Relaxed structures: P-4m2 CdZnTe2(100) [zincblende (110)] on Fm-3m CdF2(110)

3 cells of CdZnTe2(100) on 4 of CdF2(110), with [011] along [1-10]; the film is strained by −0.9% and −2.7% in the plane and +1.9% along its normal. The learned potential PET-MAD placed the film on the substrate, for up to three pairs of terminations. DFT then relaxed up to 6 Å on each side of the interface, with the rest of the substrate held and the rest of the film rigid, and the same atoms of each slab alone.

The interface (55 Cd, 80 F, 30 Te and 15 Zn atoms), relaxed in r2SCAN+rVV10:
180
Lattice="7.6063 0 0 0 10.7569 0 0 0 53.76" pbc="T T F"
F 0.003 1.417 6.648
F 3.806 1.417 6.648
F 3.801 3.964 6.642
F 7.604 3.964 6.642
F 0.003 6.795 6.648
F 3.806 6.795 6.648
F 3.801 9.342 6.642
F 7.604 9.342 6.642
Cd 1.903 2.69 6.839
Cd 5.706 2.69 6.839
Cd 1.903 8.069 6.839
Cd 5.706 8.069 6.839
Cd 3.802 -0.001 8.489
Cd 7.606 -0.001 8.489
Cd 3.802 5.378 8.489
Cd 7.606 5.378 8.489
F 1.902 1.318 8.621
F 5.705 1.318 8.621
F 1.9 4.059 8.624
F 5.703 4.059 8.624
F 1.902 6.697 8.621
F 5.705 6.697 8.621
F 1.9 9.437 8.624
F 5.703 9.437 8.624
F 3.802 1.342 10.469
F 7.605 1.342 10.469
Cd 1.901 2.689 10.505
Cd 5.704 2.689 10.505
F 3.801 4.034 10.469
F 7.604 4.034 10.469
F 3.802 6.721 10.469
F 7.605 6.721 10.469
Cd 1.901 8.067 10.505
Cd 5.704 8.067 10.505
F 3.801 9.412 10.469
F 7.604 9.412 10.469
Cd 0 0 12.37
Cd 3.803 0 12.37
F 1.902 1.345 12.37
F 5.705 1.345 12.37
F 1.902 4.034 12.37
F 5.705 4.034 12.37
Cd 0 5.379 12.37
Cd 3.803 5.379 12.37
F 1.902 6.723 12.37
F 5.705 6.723 12.37
F 1.902 9.412 12.37
F 5.705 9.412 12.37
F 0 1.345 14.272
F 3.803 1.345 14.272
Cd 1.902 2.689 14.272
Cd 5.705 2.689 14.272
F 0 4.034 14.272
F 3.803 4.034 14.272
F 0 6.723 14.272
F 3.803 6.723 14.272
Cd 1.902 8.068 14.272
Cd 5.705 8.068 14.272
F 0 9.412 14.272
F 3.803 9.412 14.272
Cd 0 0 16.174
Cd 3.803 0 16.174
F 1.902 1.345 16.174
F 5.705 1.345 16.174
F 1.902 4.034 16.174
F 5.705 4.034 16.174
Cd 0 5.379 16.174
Cd 3.803 5.379 16.174
F 1.902 6.723 16.174
F 5.705 6.723 16.174
F 1.902 9.412 16.174
F 5.705 9.412 16.174
F 0 1.345 18.075
F 3.803 1.345 18.075
Cd 1.902 2.689 18.075
Cd 5.705 2.689 18.075
F 0 4.034 18.075
F 3.803 4.034 18.075
F 0 6.723 18.075
F 3.803 6.723 18.075
Cd 1.902 8.068 18.075
Cd 5.705 8.068 18.075
F 0 9.412 18.075
F 3.803 9.412 18.075
F 1.9 1.371 19.93
F 5.679 4.02 19.93
F 1.899 6.745 19.948
F 5.71 1.304 20.016
F 1.906 4.085 19.998
Cd 3.798 5.413 19.994
Cd 7.596 5.408 19.963
F 5.691 6.706 20.003
F 1.909 9.431 19.979
F 5.716 9.39 19.951
Cd 0.015 10.73 19.981
Cd 3.799 10.732 19.957
Cd 5.699 2.653 21.801
Cd 1.901 2.765 21.791
F 0.075 6.758 21.835
F 3.87 9.365 21.802
F 7.582 9.419 21.845
F 3.637 1.339 21.911
F 0.177 1.35 21.943
F 7.438 4.058 21.882
F 3.682 6.724 21.895
Cd 5.712 7.97 21.922
F 3.945 4.046 21.972
Cd 1.895 8.165 21.956
F 5.667 6.201 23.491
F 5.716 1.451 23.602
F 1.829 3.957 23.603
F 1.941 9.885 23.573
Cd 0.135 5.445 23.718
F 5.778 9.385 23.672
Cd 3.99 10.688 23.66
Cd 7.496 0.03 23.797
Cd 3.606 5.427 23.836
F 1.857 6.854 23.872
F 7.182 4.591 25.582
F 4.159 0.463 25.7
Te 0.733 0.808 26.408
Te 3.666 4.288 26.43
Te 5.902 7.915 26.415
Zn 3.224 1.694 26.825
Zn 6.044 5.367 26.951
Zn 0.459 9.073 27.16
Cd 2.225 5.272 28.653
Cd 4.719 8.877 28.734
Cd 7.051 1.714 28.788
Te 2.025 8.059 28.943
Te 4.413 0.898 29.017
Te 7.188 4.466 29.08
Te 0.854 0.768 31.077
Te 3.44 4.398 31.081
Te 5.963 7.964 31.108
Zn 3.298 1.769 31.224
Zn 5.895 5.337 31.197
Zn 0.823 8.886 31.171
Te 4.509 0.915 33.397
Cd 7.178 1.715 33.398
Te 7.044 4.5 33.397
Cd 2.107 5.3 33.398
Te 1.973 8.086 33.397
Cd 4.642 8.886 33.398
Te 0.918 0.769 35.654
Zn 3.372 1.726 35.654
Te 3.453 4.355 35.654
Zn 5.907 5.311 35.654
Te 5.989 7.941 35.654
Zn 0.836 8.897 35.654
Te 4.509 0.915 37.91
Cd 7.178 1.715 37.911
Te 7.044 4.5 37.91
Cd 2.107 5.3 37.911
Te 1.973 8.086 37.91
Cd 4.642 8.886 37.911
Te 0.918 0.769 40.167
Zn 3.372 1.726 40.167
Te 3.453 4.355 40.167
Zn 5.907 5.311 40.167
Te 5.989 7.941 40.167
Zn 0.836 8.897 40.167
Te 4.509 0.915 42.423
Cd 7.178 1.715 42.424
Te 7.044 4.5 42.423
Cd 2.107 5.3 42.424
Te 1.973 8.086 42.423
Cd 4.642 8.886 42.424
Te 0.944 0.755 44.653
Zn 3.418 1.695 44.734
Te 3.479 4.34 44.653
Zn 5.954 5.281 44.734
Te 6.015 7.926 44.653
Zn 0.883 8.867 44.734
Cd 6.8 1.993 46.364
Cd 1.729 5.579 46.364
Cd 4.264 9.164 46.364
Te 4.339 1.045 47.093
Te 6.874 4.631 47.093
Te 1.803 8.216 47.093

The strained slab of P-4m2 CdZnTe2(100) [zincblende (110)] alone (15 Cd, 30 Te and 15 Zn atoms), relaxed in r2SCAN+rVV10:
60
Lattice="7.6063 0 0 0 10.7569 0 0 0 34.56" pbc="T T F"
Te 0.83 0.847 6.912
Te 3.368 4.432 6.914
Te 5.901 8.02 6.911
Zn 3 2 7.753
Zn 5.538 5.586 7.754
Zn 0.467 9.171 7.753
Cd 7.213 1.705 9.284
Cd 2.142 5.29 9.285
Cd 4.678 8.876 9.283
Te 4.527 0.915 9.54
Te 7.063 4.501 9.541
Te 1.992 8.087 9.541
Te 0.882 0.803 11.658
Te 3.418 4.388 11.659
Te 5.952 7.975 11.658
Zn 3.341 1.754 11.75
Zn 5.876 5.341 11.751
Zn 0.805 8.926 11.751
Te 4.506 0.927 13.953
Cd 7.175 1.727 13.954
Te 7.041 4.512 13.953
Cd 2.104 5.312 13.954
Te 1.97 8.098 13.953
Cd 4.64 8.898 13.954
Te 0.915 0.782 16.21
Zn 3.369 1.738 16.21
Te 3.451 4.367 16.21
Zn 5.904 5.323 16.21
Te 5.986 7.953 16.21
Zn 0.834 8.909 16.21
Te 4.506 0.927 18.466
Cd 7.175 1.727 18.467
Te 7.041 4.512 18.466
Cd 2.104 5.312 18.467
Te 1.97 8.098 18.466
Cd 4.64 8.898 18.467
Te 0.915 0.782 20.723
Zn 3.369 1.738 20.723
Te 3.451 4.367 20.723
Zn 5.904 5.323 20.723
Te 5.986 7.953 20.723
Zn 0.834 8.909 20.723
Te 4.506 0.927 22.979
Cd 7.175 1.727 22.98
Te 7.041 4.512 22.979
Cd 2.104 5.312 22.98
Te 1.97 8.098 22.979
Cd 4.64 8.898 22.98
Te 0.941 0.767 25.209
Te 3.476 4.352 25.209
Te 6.012 7.938 25.209
Zn 3.416 1.707 25.29
Zn 5.951 5.293 25.29
Zn 0.88 8.879 25.29
Cd 6.797 2.005 26.92
Cd 1.726 5.59 26.92
Cd 4.261 9.176 26.92
Te 4.336 1.057 27.649
Te 6.871 4.643 27.649
Te 1.801 8.228 27.649

The interface (55 Cd, 80 F, 30 Te and 15 Zn atoms), relaxed in r2SCAN+rVV10:
180
Lattice="7.6063 0 0 0 10.7569 0 0 0 53.76" pbc="T T F"
F 0.003 1.417 6.763
F 3.806 1.417 6.763
F 3.801 3.964 6.756
F 7.604 3.964 6.756
F 0.003 6.795 6.763
F 3.806 6.795 6.763
F 3.801 9.342 6.756
F 7.604 9.342 6.756
Cd 1.903 2.69 6.953
Cd 5.706 2.69 6.953
Cd 1.903 8.069 6.953
Cd 5.706 8.069 6.953
Cd 3.802 -0.001 8.604
Cd 7.606 -0.001 8.604
Cd 3.802 5.378 8.604
Cd 7.606 5.378 8.604
F 1.902 1.318 8.736
F 5.705 1.318 8.736
F 1.9 4.059 8.739
F 5.703 4.059 8.739
F 1.902 6.697 8.736
F 5.705 6.697 8.736
F 1.9 9.437 8.739
F 5.703 9.437 8.739
F 3.802 1.342 10.584
F 7.605 1.342 10.584
Cd 1.901 2.689 10.62
Cd 5.704 2.689 10.62
F 3.801 4.034 10.584
F 7.604 4.034 10.584
F 3.802 6.721 10.584
F 7.605 6.721 10.584
Cd 1.901 8.067 10.62
Cd 5.704 8.067 10.62
F 3.801 9.412 10.584
F 7.604 9.412 10.584
Cd 0 0 12.485
Cd 3.803 0 12.485
F 1.902 1.345 12.485
F 5.705 1.345 12.485
F 1.902 4.034 12.485
F 5.705 4.034 12.485
Cd 0 5.379 12.485
Cd 3.803 5.379 12.485
F 1.902 6.723 12.485
F 5.705 6.723 12.485
F 1.902 9.412 12.485
F 5.705 9.412 12.485
F 0 1.345 14.387
F 3.803 1.345 14.387
Cd 1.902 2.689 14.387
Cd 5.705 2.689 14.387
F 0 4.034 14.387
F 3.803 4.034 14.387
F 0 6.723 14.387
F 3.803 6.723 14.387
Cd 1.902 8.068 14.387
Cd 5.705 8.068 14.387
F 0 9.412 14.387
F 3.803 9.412 14.387
Cd 0 0 16.288
Cd 3.803 0 16.288
F 1.902 1.345 16.288
F 5.705 1.345 16.288
F 1.902 4.034 16.288
F 5.705 4.034 16.288
Cd 0 5.379 16.288
Cd 3.803 5.379 16.288
F 1.902 6.723 16.288
F 5.705 6.723 16.288
F 1.902 9.412 16.288
F 5.705 9.412 16.288
F 0 1.345 18.19
F 3.803 1.345 18.19
Cd 1.902 2.689 18.19
Cd 5.705 2.689 18.19
F 0 4.034 18.19
F 3.803 4.034 18.19
F 0 6.723 18.19
F 3.803 6.723 18.19
Cd 1.902 8.068 18.19
Cd 5.705 8.068 18.19
F 0 9.412 18.19
F 3.803 9.412 18.19
Cd 3.801 0.001 20.047
F 5.684 1.338 20.016
Cd 0.045 5.39 20.047
F 1.929 6.731 20.032
Cd 7.572 -0.001 20.118
F 1.974 4 20.108
F 5.672 4.075 20.054
Cd 3.779 5.385 20.133
F 1.845 9.439 20.072
F 5.745 9.379 20.109
F 1.863 1.336 20.155
F 5.675 6.708 20.165
F 0.025 3.906 21.78
F 3.773 9.385 21.83
Cd 5.678 2.751 21.938
F 3.939 1.361 21.991
Cd 1.932 2.6 22.02
F 0.215 6.672 21.982
Cd 5.688 7.987 22.003
Cd 1.89 8.176 22.043
F 7.266 1.232 22.085
F 3.878 4.075 22.107
F 0.033 9.351 22.083
F 3.482 6.694 22.161
F 1.792 0.724 23.297
F 5.678 6.25 23.386
F 1.86 3.98 23.748
Cd 7.548 5.141 23.658
Cd 3.822 10.672 23.747
F 5.555 9.282 23.756
Cd 7.423 10.665 23.929
F 6.095 3.526 24.042
Cd 3.584 5.436 24.012
F 2.48 8.998 24.271
F 5.557 1.062 24.515
F 1.448 6.371 24.698
Cd 5.206 2.668 26.09
Te 2.503 1.878 26.181
Te 5.063 5.488 26.419
Te 7.397 9.264 26.396
Cd 0.098 6.556 26.523
Cd 2.458 9.856 26.523
Te 6.558 1.869 28.465
Zn 1.51 2.582 28.496
Te 1.492 5.279 28.536
Zn 3.919 6.271 28.648
Te 4.007 8.905 28.59
Zn 6.398 10.041 28.685
Te 2.548 1.927 30.834
Cd 5.228 2.717 30.77
Cd 0.15 6.295 30.78
Te 7.582 9.091 30.834
Cd 2.642 9.902 30.815
Te 5.082 5.499 30.867
Te 6.534 1.786 33.071
Zn 1.381 2.743 33.071
Te 1.463 5.372 33.071
Zn 3.917 6.328 33.071
Te 3.998 8.958 33.071
Zn 6.452 9.914 33.071
Te 2.518 1.931 35.327
Cd 5.187 2.731 35.328
Te 5.054 5.517 35.327
Cd 0.117 6.317 35.328
Te 7.589 9.103 35.327
Cd 2.652 9.903 35.328
Te 6.534 1.786 37.584
Zn 1.381 2.743 37.584
Te 1.463 5.372 37.584
Zn 3.917 6.328 37.584
Te 3.998 8.958 37.584
Zn 6.452 9.914 37.584
Te 2.518 1.931 39.84
Cd 5.187 2.731 39.841
Te 5.054 5.517 39.84
Cd 0.117 6.317 39.841
Te 7.589 9.103 39.84
Cd 2.652 9.903 39.841
Te 6.534 1.786 42.097
Zn 1.381 2.743 42.097
Te 1.463 5.372 42.097
Zn 3.917 6.328 42.097
Te 3.998 8.958 42.097
Zn 6.452 9.914 42.097
Te 2.58 1.894 44.276
Te 5.116 5.48 44.276
Te 0.045 9.066 44.276
Cd 5.277 2.676 44.477
Cd 0.206 6.261 44.477
Cd 2.742 9.847 44.477
Zn 1.047 2.984 46.052
Zn 3.582 6.57 46.052
Zn 6.117 10.155 46.052
Te 6.473 1.838 46.874
Te 1.402 5.423 46.874
Te 3.938 9.009 46.874

The strained slab of P-4m2 CdZnTe2(100) [zincblende (110)] alone (15 Cd, 30 Te and 15 Zn atoms), relaxed in r2SCAN+rVV10:
60
Lattice="7.6063 0 0 0 10.7569 0 0 0 34.56" pbc="T T F"
Te 2.256 2.132 6.916
Te 4.793 5.717 6.914
Te 7.328 9.303 6.915
Cd 4.713 3.083 7.661
Cd 7.25 6.668 7.659
Cd 2.179 10.254 7.663
Zn 1.327 2.79 9.266
Zn 3.863 6.374 9.266
Zn 6.397 9.96 9.264
Te 6.462 1.843 9.373
Te 1.391 5.431 9.373
Te 3.929 9.016 9.375
Te 2.432 1.998 11.57
Cd 5.104 2.796 11.625
Te 4.968 5.584 11.57
Cd 0.033 6.381 11.626
Te 7.502 9.169 11.569
Cd 2.57 9.967 11.625
Te 6.47 1.833 13.843
Zn 1.318 2.789 13.843
Te 1.399 5.418 13.843
Zn 3.853 6.375 13.843
Te 3.935 9.004 13.843
Zn 6.389 9.96 13.843
Te 2.455 1.978 16.099
Cd 5.124 2.778 16.1
Te 4.99 5.564 16.099
Cd 0.053 6.364 16.1
Te 7.526 9.149 16.099
Cd 2.588 9.949 16.1
Te 6.47 1.833 18.356
Zn 1.318 2.789 18.356
Te 1.399 5.418 18.356
Zn 3.853 6.375 18.356
Te 3.935 9.004 18.356
Zn 6.389 9.96 18.356
Te 2.455 1.978 20.612
Cd 5.124 2.778 20.613
Te 4.99 5.564 20.612
Cd 0.053 6.364 20.613
Te 7.526 9.149 20.612
Cd 2.588 9.949 20.613
Te 6.47 1.833 22.869
Zn 1.318 2.789 22.869
Te 1.399 5.418 22.869
Zn 3.853 6.375 22.869
Te 3.935 9.004 22.869
Zn 6.389 9.96 22.869
Te 2.517 1.941 25.048
Te 5.052 5.526 25.048
Te 7.588 9.112 25.048
Cd 5.214 2.722 25.248
Cd 0.143 6.308 25.248
Cd 2.678 9.893 25.248
Zn 0.983 3.03 26.824
Zn 3.518 6.616 26.824
Zn 6.054 10.202 26.824
Te 6.41 1.884 27.646
Te 1.339 5.47 27.646
Te 3.874 9.055 27.646
